Relaxed crystal structures

EuLuCuS3 (Cmcm), relaxed in r2SCAN:
{"group": "Cmcm", "cell": {"a": 3.863, "b": 12.779, "c": 9.981}, "sites": [["Eu", "4c", 0, 0.2503, 0.25], ["Lu", "4a", 0, 0, 0], ["Cu", "4c", 0, 0.5269, 0.25], ["S", "4c", 0, 0.9224, 0.25], ["S", "8f", 0, 0.3631, 0.5664]]}
